Relaxed structures: amorphous Si81Na19 oxide

A learned potential made each cell by melting and quenching, and DFT then relaxed it at 0 K.

A cell of the glass, with its volume free (Na8O64Si30), relaxed in r2SCAN+rVV10:
102
Lattice="11.3067 0 0 0 11.3067 0 0 0 11.3067" pbc="T T T"
O 9.334 6.148 0.126
O 9.503 1.229 0.157
Na 1.436 8.537 0.246
O 9.603 9.807 0.225
O 4.411 10.465 0.304
O 0.725 1.927 0.407
Si 6.596 4.456 0.358
Si 7.962 7 0.448
O 10.149 3.772 0.66
Si 10.538 2.214 0.913
O 6.767 5.985 0.925
Si 2.166 2.279 1.061
O 2.79 0.871 1.536
Si 6.565 1.88 1.558
O 8.387 7.98 1.645
Si 9.692 8.997 1.649
O 6.463 3.499 1.672
Si 4.127 11.276 1.659
O 11.089 8.285 1.809
Na 4.484 7.166 1.937
Na 10.777 5.917 1.958
O 5.323 0.995 2.053
O 1.949 3.316 2.275
O 7.87 1.51 2.432
O 10.453 1.95 2.512
O 2.646 5.922 2.497
O 9.235 10.138 2.719
O 3.948 10.168 2.793
Si 2.645 4.508 3.17
Si 9.119 1.863 3.404
Na 1.199 7.491 3.505
O 4.083 3.842 3.631
O 8.902 3.283 4.14
O 10.61 6.333 4.089
O 5.171 8.139 4.072
Si 8.53 10.531 4.09
O 6.937 10.809 4.076
Si 4.238 9.383 4.201
O 9.212 0.665 4.511
O 5.495 1.768 4.619
O 1.767 4.605 4.561
O 6.456 4.225 4.668
O 2.693 8.976 4.661
Si 5.095 3.34 4.759
Si 5.933 0.278 5.104
O 0.174 9.138 5.147
O 8.807 9.322 5.147
Si 7.938 3.989 5.23
O 1.599 0.022 5.304
O 4.69 10.577 5.277
Si 10.104 6.031 5.524
Si 1.632 9.726 5.604
O 8.588 5.397 5.663
Na 6.692 7.652 5.7
O 0.631 2.526 5.751
Si 1.081 4.095 5.885
Si 10.12 8.901 5.995
O 4.514 3.583 6.251
O 11.081 4.948 6.343
Si 1.398 1.215 6.361
O 6.775 0.518 6.479
O 7.897 3.013 6.535
O 10.042 7.367 6.506
O 2.833 1.685 6.933
O 1.877 9.427 7.147
O 2.098 4.176 7.176
Si 7.686 1.58 7.265
Si 3.393 3.161 7.319
O 10.13 9.851 7.304
O 9.209 1.05 7.484
O 0.453 0.697 7.559
Na 10.009 3.365 7.716
O 7.255 7.891 7.841
Si 10.365 0.005 7.94
O 3.059 7.5 8.522
O 7.065 1.904 8.708
Si 2.08 8.817 8.653
O 3.987 3.171 8.792
Na 0.958 5.879 8.887
Na 9.567 8 8.925
Si 6.428 7.842 9.17
O 0.726 8.339 9.334
O 10.277 4.666 9.419
O 5.365 6.602 9.396
O 2.95 10.002 9.435
O 5.163 0.32 9.48
O 5.497 9.136 9.516
O 10.389 11.127 9.516
Si 6.624 0.869 9.876
O 3.07 5.331 9.936
Si 3.802 6.845 9.851
Si 4.452 10.235 10.004
O 7.81 11.055 10.028
Si 3.833 3.932 10.21
O 7.541 7.767 10.415
O 7.881 4.149 10.715
Si 9.445 4.646 10.748
Si 9.294 11.126 10.695
O 5.271 4.248 10.817
O 3.063 2.943 11.209
O 3.541 7.644 11.182
O 6.646 1.631 11.282

A cell of the glass, with its volume free (Na6O63Si30), relaxed in r2SCAN+rVV10:
99
Lattice="11.2473 0 0 0 11.2473 0 0 0 11.2473" pbc="T T T"
Si 4.299 0.524 0.008
O 7.048 4.636 0.195
Na 1.13 6.796 0.257
O 7.199 9.988 0.303
Si 7.247 0.329 0.55
O 5.814 7.721 0.504
O 10.67 5.252 0.566
O 3.475 1.642 0.77
O 4.593 4.219 0.902
O 4.082 10.38 0.854
Si 9.725 8.833 0.967
O 8.41 7.856 1.109
Si 3.017 4.445 1.198
Si 6.962 8.631 1.152
Na 8.625 5.551 1.529
O 11.003 8.017 1.565
Na 6.692 3.27 1.857
O 2.041 9.069 1.933
O 9.519 10.108 1.93
Na 10.784 3.331 1.967
O 7.284 0.754 2.128
O 2.367 3.226 2.051
O 2.795 5.755 2.161
Si 3.188 10.179 2.209
Si 3.263 1.828 2.49
O 6.58 8.981 2.647
O 2.549 0.339 2.698
O 4.932 1.654 2.802
Si 0.781 8.477 2.765
O 8.714 3.644 2.931
Si 6.301 1.023 3.395
O 4.117 9.553 3.371
O 1.169 7.152 3.59
Si 9.784 10.15 3.583
Si 2.345 6.051 3.714
O 0.1 9.556 3.723
O 9.93 0.509 3.832
Si 5.654 9.441 3.864
O 3.05 2.355 4.187
O 6.9 2.238 4.301
O 0.384 2.388 4.285
O 6.078 10.958 4.312
Si 8.244 3.252 4.385
O 1.757 4.71 4.398
O 3.588 6.668 4.538
O 8.845 9.332 4.512
Si 1.753 3.128 4.77
Si 10.456 1.478 4.991
O 5.701 8.289 4.974
O 7.76 4.547 5.23
O 9.281 2.505 5.392
Na 4.861 2.429 5.631
Si 4.767 7.101 5.552
O 5.61 5.759 5.823
Na 10.192 8.158 5.898
O 10.868 0.633 6.315
O 1.717 3.02 6.39
Si 6.88 5.02 6.476
O 0.719 7.273 6.837
O 4.282 7.631 6.976
O 6.238 3.709 7.231
O 3.502 1.416 7.31
O 7.765 5.983 7.414
O 4.545 10.236 7.563
Si 2.169 2.257 7.731
Si 10.985 0.426 7.923
O 5.87 1.26 8.141
Si 4.023 8.775 8.072
Si 4.459 0.457 8.22
Si 1.463 7.425 8.188
O 1.119 1.183 8.331
O 2.45 8.749 8.336
O 10.902 10.093 8.306
O 9.316 7.969 8.355
Si 6.324 2.768 8.571
Si 8.391 6.669 8.746
O 9.814 1.132 8.757
O 2.576 3.395 8.802
O 2.327 6.129 8.773
O 7.848 2.725 9.022
Si 10.454 8.801 9.193
O 0.317 4.583 9.339
Si 1.914 4.722 9.448
O 4.825 8.433 9.43
O 0.437 7.785 9.48
O 9.205 5.572 9.573
O 7.178 7.303 9.583
O 3.855 0.339 9.709
O 5.378 3.351 9.731
Si 9.008 1.987 9.849
O 5.002 5.861 10.102
Si 5.687 7.313 10.184
Si 10.313 4.688 10.383
O 9.871 3.115 10.589
O 9.932 9.247 10.668
Si 5.598 4.53 10.861
O 8.468 0.999 11.01
O 2.299 4.797 11.037
O 5.875 0.929 11.202

A cell of the glass, with its volume free (Na8O64Si30), relaxed in r2SCAN+rVV10:
102
Lattice="11.3513 0 0 0 11.3513 0 0 0 11.3513" pbc="T T T"
O 9.857 3.427 0.137
O 0.555 1.782 0.216
Si 7.341 7.203 0.342
O 7.432 11.156 0.425
O 3.222 4.637 0.547
O 2.95 0.18 0.643
O 8.904 6.924 0.695
O 4.978 10.02 0.822
Na 7.111 1.981 0.883
O 11.349 6.434 0.949
O 6.622 5.903 0.982
Si 10.94 2.693 1.132
O 7.029 8.553 1.118
Si 6.563 10.119 1.196
Si 3.562 10.309 1.615
O 0.405 3.92 1.836
Na 3.954 2.013 2.043
O 2.689 9.1 2.032
Si 3.236 5.077 2.121
O 10.295 1.731 2.243
Si 0.439 5.507 2.168
O 4.499 5.995 2.389
Si 6.092 5.655 2.512
O 1.948 5.982 2.487
O 6.252 4.006 2.731
O 6.602 10.444 2.851
O 4.058 11.174 2.991
O 3.14 3.831 3.181
O 5.69 1.65 3.55
O 8.017 1.906 3.46
Si 5.529 0.037 3.631
O 10.962 5.712 3.554
Na 8.818 6.207 3.634
O 6.701 6.588 3.627
Si 9.567 1.541 3.668
Na 3.161 7.679 3.654
Si 6.781 2.978 3.933
O 9.817 0.076 4.319
Na 7.468 8.692 4.283
O 8.053 4.128 4.493
O 10.205 2.58 4.76
Si 2.968 4.333 4.797
O 1.338 4.45 5.098
Si 0.097 5.499 5.124
O 3.786 5.626 5.094
O 5.684 10.771 5.152
O 9.248 7.557 5.311
O 5.96 3.255 5.373
Si 9.183 3.635 5.529
Na 6.01 5.715 5.639
O 11.1 9.441 5.578
O 3.315 2.963 5.668
Si 10.141 10.722 5.741
O 0.445 6.909 5.805
O 10.235 4.796 5.95
Si 10.547 7.968 6.094
Na 0.807 2.47 6.255
Si 4.784 2.764 6.365
O 8.723 10.208 6.38
O 10.956 0.395 6.74
O 8.453 2.886 6.731
Si 5.31 11.035 6.7
O 4.925 1.24 6.87
O 4.107 10.063 7.158
O 7.235 8.16 7.466
Si 7.835 9.693 7.643
O 4.85 3.725 7.659
O 10.453 8.124 7.742
O 6.544 10.673 7.694
O 1.875 10.973 7.861
O 6.576 5.652 8.057
Si 0.368 0.109 8.167
Si 8.464 2.524 8.335
Si 3.179 10.257 8.479
Si 6.528 7.202 8.583
O 4.977 7.661 8.572
O 8.577 1.021 8.681
Si 5.93 4.279 8.725
O 9.676 3.507 8.819
O 0.502 1.56 8.851
O 7.088 3.204 8.995
O 8.654 9.553 9.023
Si 10.192 9.017 9.069
O 11.087 10.352 9.106
O 2.797 8.829 9.195
O 2.938 6.009 9.367
Si 3.666 7.508 9.514
O 3.979 11.193 9.526
Na 6.717 0.448 9.806
O 0.665 3.829 10.002
O 2.749 2.059 10.141
Si 1.175 2.284 10.146
Si 10.404 4.123 10.077
O 5.14 4.646 10.087
O 10.158 5.703 10.075
O 7.155 7.273 10.074
O 10.547 8.227 10.425
Si 3.868 5.468 10.65
Si 3.781 0.918 10.775
O 4.234 7.059 11.015
Si 10.256 6.855 11.196
O 5.098 1.615 11.27

A cell of the glass, with its volume free (Na6O63Si30), relaxed in r2SCAN+rVV10:
99
Lattice="11.3033 0 0 0 11.3033 0 0 0 11.3033" pbc="T T T"
Si 7.297 1.461 0.061
O 1.229 10.295 0.057
O 2.298 6.932 0.245
Si 11.1 9.538 0.163
Si 0.721 6.617 0.361
O 10.959 1.35 0.641
O 11.281 8.008 0.625
O 3.496 0.207 0.653
O 5.826 1.352 0.761
Si 3.771 6.586 0.792
Na 4.1 3.115 0.858
O 6.078 4.242 0.881
O 8.45 2.141 1.003
O 1.515 3.252 0.98
O 9.963 10.154 1.128
Si 5.976 8.673 1.266
O 4.573 7.864 1.392
Si 4.848 0.292 1.545
O 0.316 5.557 1.505
Si 9.894 1.903 1.738
O 5.591 10.188 1.683
O 3.571 5.353 1.846
Si 0.664 4.118 2.122
O 10.603 3.246 2.343
O 7.041 8.061 2.303
Na 7.167 4.236 2.708
Si 9.842 10.449 2.717
O 9.756 0.782 2.893
O 4.421 0.863 2.975
Si 3.269 4.712 3.308
O 2.083 8.274 3.342
O 1.672 4.341 3.372
O 11.155 9.832 3.358
O 8.452 9.989 3.397
O 4.079 3.338 3.476
O 9.099 5.144 3.575
O 6.549 2.328 3.653
O 10.964 7.204 3.782
Si 7.477 8.696 3.765
Si 5.038 2.061 3.943
Si 0.666 8.516 3.928
Na 4.048 8.701 4.21
O 3.84 5.801 4.365
Si 9.64 6.524 4.352
O 8.464 7.617 4.476
Na 8.098 1.127 4.598
O 6.255 9.08 4.67
Si 8.962 4.382 5.098
O 9.334 2.906 5.418
O 7.352 4.703 5.412
O 4.673 1.628 5.486
O 0.6 8.904 5.528
O 9.781 5.674 5.765
Si 3.804 5.874 5.97
O 2.519 4.993 6.432
O 3.573 7.442 6.401
O 6.968 0.652 6.599
O 5.147 5.333 6.665
Na 6.911 9.658 6.694
Si 5.414 0.937 6.762
Si 6.707 4.985 6.842
O 0.515 6.722 7.041
Si 0.423 8.34 6.988
O 4.598 10.83 7.173
Na 8.638 2.077 7.369
Si 1.554 5.607 7.577
O 10.269 8.82 7.555
O 7.486 6.163 7.66
O 6.92 3.648 7.769
Si 3.045 7.86 7.915
O 1.728 8.826 7.863
O 5.091 1.836 8.121
O 0.72 4.427 8.261
O 2.591 6.436 8.568
O 4.247 8.651 8.631
Si 4.381 10.278 8.681
Si 6.042 2.861 8.902
O 8.051 9.616 8.915
O 9.444 4.818 8.964
Si 9.486 8.811 8.97
Si 8.293 5.975 9.063
O 9.087 7.328 9.432
Si 10.972 4.66 9.469
O 5.711 10.621 9.532
O 3.085 10.813 9.452
O 5.176 3.913 9.745
O 7.155 2.188 9.905
O 10.457 9.566 9.988
O 7.228 5.608 10.197
Si 7.07 10.04 10.169
O 11.057 3.289 10.309
O 0.172 5.959 10.281
O 1.761 1.438 10.42
Si 5.864 4.979 10.829
Si 2.381 11.284 10.813
O 4.695 6.116 10.865
O 7.756 11.232 11.021
O 6.684 8.761 11.096
Si 0.692 2.336 11.199
